Relaxed crystal structures

UNbC2 (R-3m), no spin, relaxed in r2SCAN:
{"group": "R-3m", "cell": {"a": 3.259, "c": 16.805}, "sites": [["U", "3a", 0, 0, 0], ["Nb", "3b", 0, 0, 0.5], ["C", "6c", 0, 0, 0.2429]]}
